Relaxed crystal structures

SrEuZr2O6 (Cmmm), relaxed in r2SCAN:
{"group": "Cmmm", "cell": {"a": 8.142, "b": 8.16, "c": 4.186}, "sites": [["Sr", "2a", 0, 0, 0], ["Eu", "2b", 0.5, 0, 0], ["Zr", "4f", 0.25, 0.25, 0.5], ["O", "4e", 0.25, 0.25, 0], ["O", "4h", 0.3085, 0, 0.5], ["O", "4j", 0, 0.1921, 0.5]]}

SrZrO3 (Imma), relaxed in r2SCAN:
{"group": "Imma", "cell": {"a": 5.826, "b": 8.181, "c": 5.843}, "sites": [["Sr", "4e", 0, 0.25, 0.5106], ["Zr", "4a", 0, 0, 0], ["O", "4e", 0, 0.25, 0.0821], ["O", "8g", 0.25, -0.0451, 0.25]]}

La2MgZrO6 (C2/m), relaxed in r2SCAN:
{"group": "I2/m", "cell": {"a": 5.721, "b": 5.686, "c": 8.132, "beta": 89.41}, "sites": [["La", "4i", 0.5166, 0, 0.2522], ["Mg", "2a", 0, 0, 0], ["Zr", "2c", 0, 0, 0.5], ["O", "4i", 0.1056, 0, 0.2524], ["O", "8j", 0.2489, 0.2494, -0.0591]]}

MgAc2ZrO6 (C2/m), relaxed in r2SCAN:
{"group": "I2/m", "cell": {"a": 5.832, "b": 5.768, "c": 8.196, "beta": 89.68}, "sites": [["Ac", "4i", 0.5095, 0, 0.2515], ["Mg", "2a", 0, 0, 0], ["Zr", "2c", 0, 0, 0.5], ["O", "4i", 0.0834, 0, 0.2513], ["O", "8j", 0.2498, 0.2498, -0.0463]]}

MgAc2ZrO6 (R-3), relaxed in r2SCAN:
{"group": "R-3", "cell": {"a": 5.83, "c": 14.026}, "sites": [["Ac", "6c", 0, 0, 0.2487], ["Mg", "3a", 0, 0, 0], ["Zr", "3b", 0, 0, 0.5], ["O", "18f", 0.5692, 0, 0.25]]}

Sr2HfZrO6 (C2/m), relaxed in r2SCAN:
{"group": "I2/m", "cell": {"a": 5.826, "b": 5.808, "c": 8.158, "beta": 89.96}, "sites": [["Sr", "4i", 0.5097, 0, 0.2502], ["Hf", "2a", 0, 0, 0], ["Zr", "2c", 0, 0, 0.5], ["O", "4i", 0.0792, 0, 0.249], ["O", "8j", 0.2489, 0.2493, -0.0433]]}

SrZrO3 (I4/mcm), relaxed in r2SCAN:
{"group": "I4/mcm", "cell": {"a": 5.771, "c": 8.358}, "sites": [["Sr", "4b", 0, 0.5, 0.25], ["Zr", "4c", 0, 0, 0], ["O", "4a", 0, 0, 0.25], ["O", "8h", 0.192, 0.692, 0]]}

SrZrO3 (Imma), relaxed in HSE06:
{"group": "Imma", "cell": {"a": 5.816, "b": 8.166, "c": 5.823}, "sites": [["Sr", "4e", 0, 0.25, 0.5106], ["Zr", "4a", 0, 0, 0], ["O", "4e", 0, 0.25, 0.0807], ["O", "8g", 0.25, -0.0442, 0.25]]}
